Relaxed structures: I4/mmm Ba2ZrS4(001) on F-43m GaAs(100)

5 cells of Ba2ZrS4(001) on 8 of GaAs(100), with [120] along [001]; the film is strained by +1.9% and +1.9% in the plane and −0.8% along its normal. The learned potential PET-MAD placed the film on the substrate, for up to three pairs of terminations. DFT then relaxed up to 6 Å on each side of the interface, with the rest of the substrate held and the rest of the film rigid, and the same atoms of each slab alone.

The interface (64 As, 30 Ba, 64 Ga, 60 S and 15 Zr atoms), relaxed in r2SCAN+rVV10:
233
Lattice="7.9899 7.9899 0 -7.9899 7.9899 0 0 0 57.6" pbc="T T F"
Ga 0.001 -0.001 6.987
Ga -3.994 3.994 6.987
Ga 3.996 3.994 6.987
Ga 0.001 7.989 6.987
As -0.006 2.286 7.082
As -0.003 5.703 7.081
As -4.001 6.281 7.082
As 3.989 6.281 7.082
As -3.998 9.698 7.081
As 3.992 9.698 7.081
As -0.006 10.276 7.082
As -0.003 13.692 7.081
Ga 1.994 1.995 8.589
Ga -2.001 5.99 8.589
Ga 1.993 5.991 8.588
Ga 5.989 5.99 8.589
Ga -2.002 9.986 8.588
Ga 1.994 9.985 8.589
Ga 5.987 9.986 8.588
Ga 1.993 13.981 8.588
As -2 3.992 10.037
As 1.999 3.991 10.036
As -5.995 7.987 10.037
As -1.996 7.986 10.036
As 1.995 7.987 10.037
As 5.994 7.986 10.036
As -2 11.982 10.037
As 1.999 11.981 10.036
Ga 0 0 11.444
Ga -3.995 3.995 11.444
Ga 0 3.995 11.444
Ga 3.995 3.995 11.444
Ga -3.995 7.99 11.444
Ga 0 7.99 11.444
Ga 3.995 7.99 11.444
Ga 0 11.985 11.444
As 0 1.998 12.857
As -3.995 5.992 12.857
As 0 5.992 12.857
As 3.995 5.992 12.857
As -3.995 9.987 12.857
As 0 9.987 12.857
As 3.995 9.987 12.857
As 0 13.982 12.857
Ga -1.998 1.998 14.269
Ga 1.997 1.997 14.269
Ga -5.992 5.992 14.269
Ga -1.998 5.992 14.269
Ga 1.998 5.992 14.269
Ga 5.992 5.992 14.269
Ga -1.997 9.987 14.269
Ga 1.998 9.987 14.269
As -1.998 3.995 15.681
As 1.998 3.995 15.681
As -5.992 7.99 15.681
As -1.998 7.99 15.681
As 1.997 7.99 15.681
As 5.992 7.99 15.681
As -1.998 11.985 15.681
As 1.997 11.985 15.681
Ga 0 0 17.094
Ga -3.995 3.995 17.094
Ga 0 3.995 17.094
Ga 3.995 3.995 17.094
Ga -3.995 7.99 17.094
Ga 0 7.99 17.094
Ga 3.995 7.99 17.094
Ga 0 11.985 17.094
As 0 1.998 18.506
As -3.995 5.992 18.506
As 0 5.992 18.506
As 3.995 5.992 18.506
As -3.995 9.987 18.506
As 0 9.987 18.506
As 3.995 9.987 18.506
As 0 13.982 18.506
Ga -1.998 1.998 19.919
Ga 1.997 1.997 19.919
Ga -5.992 5.992 19.919
Ga -1.998 5.992 19.919
Ga 1.998 5.992 19.919
Ga 5.992 5.992 19.919
Ga -1.997 9.987 19.919
Ga 1.998 9.987 19.919
As -1.998 3.995 21.331
As 1.998 3.995 21.331
As -5.992 7.99 21.331
As -1.998 7.99 21.331
As 1.997 7.99 21.331
As 5.992 7.99 21.331
As -1.998 11.985 21.331
As 1.997 11.985 21.331
Ga -0.001 3.961 22.75
Ga 3.998 4.002 22.738
Ga -3.989 7.929 22.736
Ga 3.99 8.054 22.733
Ga 0 0.002 22.752
Ga -3.995 3.997 22.767
Ga -0.001 7.993 22.753
Ga -0.002 12.017 22.754
As 0.021 5.966 24.134
As 3.994 6.05 24.075
As -3.979 9.944 24.07
As -0.025 10.014 24.146
As 0.015 1.972 24.185
As -3.997 5.968 24.217
As 3.991 10.012 24.213
As -0.02 14.012 24.186
Ga 2.049 5.969 25.527
Ga -5.911 9.886 25.535
Ga -2.051 10.002 25.548
Ga -1.97 2.05 25.637
Ga -1.934 6.01 25.597
Ga 5.922 6.114 25.557
Ga 1.937 9.961 25.603
Ga 1.956 13.932 25.642
As 2.436 3.907 26.896
As -2.42 12.093 26.916
As 1.68 7.907 27.016
As -1.688 8.051 27.027
As -2.076 4.033 27.142
As -6.091 7.956 27.113
As 2.084 11.941 27.141
As 6.084 8.058 27.154
Ga 0.257 4.154 27.648
Ga -0.244 11.777 27.659
Ga -3.837 7.454 27.754
Ga 3.814 8.486 27.797
S -3.461 6.37 29.807
S 3.351 9.577 29.821
S 0.961 4.638 29.889
S -0.971 11.146 29.87
Ba 5.311 6.071 29.985
Ba 0.001 7.926 30.028
S 0.049 15.735 30.025
Ba -5.261 9.552 30.113
Ba -1.782 2.989 30.315
Ba 1.77 12.788 30.36
S -4.008 11.881 32.127
S 2.401 7.06 32.258
S -2.423 8.735 32.272
Zr 1.547 4.717 32.433
S 4.002 11.891 32.434
S 0.756 2.316 32.473
S -0.854 5.562 32.504
Zr -3.208 6.348 32.474
S 5.564 8.643 32.476
Zr 3.187 9.444 32.47
S 0.832 10.233 32.521
Zr -1.564 11.077 32.451
S -0.811 13.458 32.521
Zr -0.019 15.878 32.466
S -5.586 7.138 32.559
Ba -1.608 3.095 34.619
Ba 4.784 6.291 34.619
Ba -0.01 7.889 34.619
Ba -4.804 9.487 34.619
Ba 1.588 12.683 34.619
S 1.587 4.693 34.983
S -3.206 6.291 34.983
S 3.185 9.487 34.983
S -1.609 11.085 34.983
S -0.011 15.879 34.983
S -1.608 3.094 37.68
S 4.784 6.29 37.68
S -0.01 7.888 37.68
S -4.804 9.486 37.68
S 1.588 12.682 37.68
Ba 1.588 4.691 38.044
Ba -3.206 6.289 38.044
Ba 3.186 9.485 38.044
Ba -1.608 11.083 38.044
Ba -0.01 15.877 38.044
S 0.788 2.296 40.242
Zr -1.61 3.095 40.24
S -0.805 5.49 40.238
Zr 4.782 6.291 40.24
S -5.599 7.088 40.238
S 2.386 7.09 40.242
Zr -0.012 7.889 40.24
S -2.408 8.688 40.242
S 5.587 8.686 40.238
Zr -4.806 9.487 40.24
S 0.793 10.284 40.238
S -4.001 11.882 40.238
S 3.984 11.884 40.242
Zr 1.586 12.683 40.24
S -0.81 13.482 40.242
Ba 1.588 4.693 42.437
Ba -3.206 6.291 42.437
Ba 3.186 9.487 42.437
Ba -1.608 11.085 42.437
Ba -0.01 15.879 42.437
S -1.609 3.095 42.801
S 4.783 6.291 42.801
S -0.011 7.889 42.801
S -4.804 9.487 42.801
S 1.587 12.683 42.801
S 1.588 4.692 45.498
S -3.206 6.29 45.498
S 3.186 9.486 45.498
S -1.608 11.084 45.498
S -0.01 15.878 45.498
Ba -1.608 3.093 45.862
Ba 4.784 6.289 45.862
Ba -0.01 7.887 45.862
Ba -4.804 9.485 45.862
Ba 1.588 12.681 45.862
S 0.793 2.293 48.058
Zr 1.593 4.694 48.095
S -0.808 5.491 48.06
Zr -3.201 6.292 48.095
S -5.602 7.089 48.06
S 2.391 7.087 48.058
S -2.403 8.685 48.058
S 5.584 8.687 48.06
Zr 3.191 9.488 48.095
S 0.79 10.285 48.06
Zr -1.603 11.086 48.095
S -4.004 11.883 48.06
S 3.989 11.881 48.058
S -0.805 13.479 48.058
Zr -0.005 15.88 48.095
Ba -1.6 3.096 50.15
Ba 4.792 6.292 50.15
Ba -0.002 7.89 50.15
Ba -4.796 9.488 50.15
Ba 1.596 12.684 50.15
S 1.583 4.685 50.61
S -3.211 6.283 50.61
S 3.181 9.479 50.61
S -1.613 11.077 50.61
S -0.015 15.871 50.61

The strained slab of I4/mmm Ba2ZrS4(001) alone (30 Ba, 60 S and 15 Zr atoms), relaxed in r2SCAN+rVV10:
105
Lattice="7.9899 7.9899 0 -7.9899 7.9899 0 0 0 34.56" pbc="T T F"
S 1.508 4.587 6.913
S -3.166 6.175 6.916
S 3.102 9.606 6.911
S -1.505 11.19 6.915
S 0.024 15.841 6.913
Ba -1.618 3.202 7.363
Ba 4.899 6.254 7.371
Ba 0.01 7.932 7.372
Ba -4.914 9.525 7.369
Ba 1.597 12.643 7.366
Zr 1.582 4.707 9.431
Zr -3.211 6.3 9.426
S 2.421 7.085 9.395
S -2.426 8.707 9.39
S 5.582 8.693 9.414
Zr 3.191 9.503 9.423
Zr -1.601 11.093 9.435
S -4.004 11.889 9.424
Zr -0.01 15.888 9.432
S 0.777 2.304 9.499
S -0.793 5.539 9.49
S -5.594 7.108 9.453
S 0.78 10.268 9.512
S 3.994 11.89 9.517
S -0.8 13.491 9.513
Ba -1.606 3.103 11.657
Ba 4.786 6.299 11.657
Ba -0.008 7.896 11.657
Ba -4.801 9.494 11.657
Ba 1.59 12.69 11.657
S 1.59 4.7 12.021
S -3.204 6.298 12.021
S 3.188 9.494 12.021
S -1.606 11.092 12.021
S -0.008 15.886 12.021
S -1.605 3.101 14.719
S 4.786 6.297 14.719
S -0.008 7.895 14.719
S -4.801 9.493 14.719
S 1.59 12.689 14.719
Ba 1.59 4.699 15.082
Ba -3.204 6.297 15.082
Ba 3.188 9.493 15.082
Ba -1.606 11.091 15.082
Ba -0.008 15.885 15.082
S 0.79 2.303 17.281
Zr -1.607 3.103 17.279
S -0.803 5.498 17.277
Zr 4.785 6.299 17.279
S -5.597 7.096 17.277
S 2.388 7.097 17.281
Zr -0.009 7.897 17.279
S -2.406 8.695 17.281
S 5.589 8.694 17.277
Zr -4.803 9.495 17.279
S 0.795 10.292 17.277
S -3.999 11.89 17.277
S 3.986 11.891 17.281
Zr 1.589 12.691 17.279
S -0.808 13.489 17.281
Ba 1.59 4.701 19.476
Ba -3.204 6.299 19.476
Ba 3.188 9.494 19.476
Ba -1.606 11.092 19.476
Ba -0.008 15.886 19.476
S -1.606 3.102 19.84
S 4.786 6.298 19.84
S -0.008 7.896 19.84
S -4.802 9.494 19.84
S 1.59 12.69 19.84
S 1.59 4.699 22.537
S -3.204 6.297 22.537
S 3.188 9.493 22.537
S -1.605 11.091 22.537
S -0.007 15.885 22.537
Ba -1.606 3.101 22.901
Ba 4.786 6.297 22.901
Ba -0.008 7.895 22.901
Ba -4.802 9.493 22.901
Ba 1.59 12.689 22.901
S 0.796 2.3 25.097
Zr 1.595 4.701 25.134
S -0.805 5.498 25.099
Zr -3.198 6.299 25.134
S -5.599 7.096 25.099
S 2.394 7.094 25.097
S -2.4 8.692 25.097
S 5.586 8.694 25.099
Zr 3.193 9.495 25.134
S 0.793 10.292 25.099
Zr -1.6 11.093 25.134
S -4.001 11.89 25.099
S 3.992 11.888 25.097
S -0.802 13.486 25.097
Zr -0.002 15.887 25.134
Ba -1.597 3.104 27.189
Ba 4.795 6.299 27.189
Ba 0.001 7.897 27.189
Ba -4.793 9.495 27.189
Ba 1.599 12.691 27.189
S 1.585 4.692 27.649
S -3.209 6.29 27.649
S 3.183 9.486 27.649
S -1.611 11.084 27.649
S -0.013 15.878 27.649

The interface (64 As, 30 Ba, 64 Ga, 60 S and 15 Zr atoms), relaxed in r2SCAN+rVV10:
233
Lattice="7.9899 7.9899 0 -7.9899 7.9899 0 0 0 60.48" pbc="T T F"
As 0.002 5.972 7.234
As -3.993 9.967 7.234
As 3.997 9.967 7.234
As 0.002 13.962 7.234
Ga -1.498 5.989 9.019
Ga 1.494 5.989 9.026
Ga -5.493 9.984 9.019
Ga -2.501 9.984 9.026
Ga 2.497 9.984 9.019
Ga 5.489 9.984 9.026
Ga -1.498 13.979 9.019
Ga 1.494 13.979 9.026
As -1.999 3.994 10.346
As 1.998 3.991 10.347
As -5.993 7.989 10.346
As -1.997 7.986 10.347
As 1.996 7.989 10.346
As 5.993 7.986 10.347
As -1.998 11.984 10.346
As 1.998 11.981 10.347
Ga 0 0.022 11.779
Ga -3.995 4.017 11.779
Ga -0.001 3.974 11.778
Ga 3.995 4.017 11.779
Ga -3.996 7.969 11.778
Ga 0 8.012 11.779
Ga 3.994 7.969 11.778
Ga -0.001 11.964 11.778
As 0 1.998 13.194
As -3.995 5.992 13.194
As 0 5.992 13.194
As 3.995 5.992 13.194
As -3.995 9.987 13.194
As 0 9.987 13.194
As 3.995 9.987 13.194
As 0 13.982 13.194
Ga -1.998 1.998 14.606
Ga 1.997 1.997 14.606
Ga -5.992 5.992 14.606
Ga -1.998 5.992 14.606
Ga 1.998 5.992 14.606
Ga 5.992 5.992 14.606
Ga -1.997 9.987 14.606
Ga 1.998 9.987 14.606
As -1.998 3.995 16.019
As 1.998 3.995 16.019
As -5.992 7.99 16.019
As -1.998 7.99 16.019
As 1.997 7.99 16.019
As 5.992 7.99 16.019
As -1.998 11.985 16.019
As 1.997 11.985 16.019
Ga 0 0 17.431
Ga -3.995 3.995 17.431
Ga 0 3.995 17.431
Ga 3.995 3.995 17.431
Ga -3.995 7.99 17.431
Ga 0 7.99 17.431
Ga 3.995 7.99 17.431
Ga 0 11.985 17.431
As 0 1.998 18.844
As -3.995 5.992 18.844
As 0 5.992 18.844
As 3.995 5.992 18.844
As -3.995 9.987 18.844
As 0 9.987 18.844
As 3.995 9.987 18.844
As 0 13.982 18.844
Ga -1.998 1.998 20.256
Ga 1.997 1.997 20.256
Ga -5.992 5.992 20.256
Ga -1.998 5.992 20.256
Ga 1.998 5.992 20.256
Ga 5.992 5.992 20.256
Ga -1.997 9.987 20.256
Ga 1.998 9.987 20.256
As -1.998 3.995 21.668
As 1.998 3.995 21.668
As -5.992 7.99 21.668
As -1.998 7.99 21.668
As 1.997 7.99 21.668
As 5.992 7.99 21.668
As -1.998 11.985 21.668
As 1.997 11.985 21.668
Ga 0 0 23.081
Ga -3.995 3.995 23.081
Ga 0 3.995 23.081
Ga 3.995 3.995 23.081
Ga -3.995 7.99 23.081
Ga 0 7.99 23.081
Ga 3.995 7.99 23.081
Ga 0 11.985 23.081
As 0.029 2.005 24.507
As -3.98 6.004 24.531
As -0.01 5.992 24.467
As 3.973 5.982 24.486
As -4.02 9.972 24.482
As 0.04 9.973 24.513
As 3.985 10.001 24.497
As 0.009 13.982 24.459
Ga -2.012 9.928 25.847
Ga -1.984 13.955 25.836
Ga -1.997 2.062 25.877
Ga -1.949 6.01 25.948
Ga 1.958 5.978 25.883
Ga 1.972 13.993 25.918
Ga -5.97 9.958 25.969
Ga 2.039 9.998 25.991
As 5.951 8.003 27.176
As -2.046 11.921 27.205
As -1.999 4.028 27.375
As 1.957 4.001 27.37
As 1.997 7.926 27.365
As -6.043 7.955 27.421
As -2.009 8.005 27.39
As 1.936 12.043 27.378
Ga -0.146 0.392 28.621
Ga 4.011 4.453 28.573
Ga -4.033 4.707 28.573
Ga -4.014 7.204 28.579
Ga 4.055 7.498 28.59
Ga 0.005 8.597 28.62
Ga -0.114 11.441 28.599
Ga -0.035 3.459 28.699
As 4.937 5.959 30.119
As -0.376 1.885 30.42
As 0.694 10 30.367
As -3.6 5.974 30.743
S -5.278 6.109 32.252
S 0.426 4.614 32.427
S -3.127 10.796 32.435
S 6.494 7.42 32.494
S 2.083 8.717 32.502
Ba -1.038 7.582 32.699
Ba 4.974 10.343 32.674
Ba -0.19 12.468 32.683
Ba -6.083 9.266 32.77
Ba 3.354 5.845 32.961
S -2.27 5.062 34.69
S -0.566 9.959 34.837
S 2.59 11.515 34.812
S -0.601 1.934 34.852
Zr 0.182 4.343 34.891
S -3.711 8.243 34.87
Zr -3.008 10.69 34.926
S 1.018 14.712 34.947
Zr -4.603 5.9 35.034
Zr 6.588 7.519 34.975
Zr 1.812 9.117 34.983
S 2.567 3.469 35.071
S 0.93 6.744 35.147
S 4.218 8.33 35.11
S -2.201 13.089 35.067
Ba 3.395 5.909 37.159
Ba -1.399 7.507 37.159
Ba -6.193 9.105 37.159
Ba 4.993 10.703 37.159
Ba 0.199 12.301 37.159
S 0.198 4.311 37.523
S -4.595 5.909 37.523
S 6.59 7.507 37.523
S 1.796 9.105 37.523
S -2.997 10.703 37.523
S 3.395 5.908 40.221
S -1.399 7.506 40.221
S -6.193 9.104 40.221
S 4.993 10.702 40.221
S 0.199 12.3 40.221
Ba 0.199 4.309 40.584
Ba -4.595 5.907 40.584
Ba 6.591 7.505 40.584
Ba 1.797 9.103 40.584
Ba -2.997 10.701 40.584
S -0.601 1.914 42.783
S 2.6 3.51 42.778
S -2.194 5.108 42.778
Zr 3.393 5.909 42.781
S 0.997 6.708 42.783
Zr -1.401 7.507 42.781
S -3.797 8.305 42.783
S 4.198 8.304 42.778
Zr -6.195 9.105 42.781
S -0.596 9.902 42.778
Zr 4.991 10.703 42.781
S 2.595 11.501 42.783
Zr 0.197 12.301 42.781
S -2.199 13.099 42.783
S 1.002 14.696 42.778
Ba 0.199 4.311 44.977
Ba -4.595 5.909 44.977
Ba 6.591 7.507 44.977
Ba 1.797 9.105 44.977
Ba -2.997 10.703 44.977
S 3.395 5.909 45.341
S -1.399 7.507 45.341
S -6.193 9.105 45.341
S 4.993 10.703 45.341
S 0.198 12.301 45.341
S 0.199 4.31 48.039
S -4.595 5.908 48.039
S 6.591 7.506 48.039
S 1.797 9.104 48.039
S -2.997 10.702 48.039
Ba 3.395 5.907 48.402
Ba -1.399 7.505 48.402
Ba -6.193 9.103 48.402
Ba 4.993 10.701 48.402
Ba 0.199 12.299 48.402
S -0.596 1.911 50.599
S 2.597 3.51 50.601
Zr 0.204 4.312 50.636
S -2.197 5.109 50.601
Zr -4.59 5.91 50.636
S 1.002 6.705 50.599
Zr 6.596 7.508 50.636
S -3.792 8.303 50.599
S 4.195 8.304 50.601
Zr 1.802 9.106 50.636
S -0.599 9.902 50.601
Zr -2.992 10.704 50.636
S 2.6 11.499 50.599
S -2.194 13.097 50.599
S 0.999 14.696 50.601
Ba 3.403 5.91 52.69
Ba -1.391 7.508 52.69
Ba -6.185 9.106 52.69
Ba 5.001 10.704 52.69
Ba 0.207 12.302 52.69
S 0.194 4.303 53.15
S -4.6 5.901 53.15
S 6.586 7.499 53.15
S 1.792 9.097 53.15
S -3.002 10.695 53.15
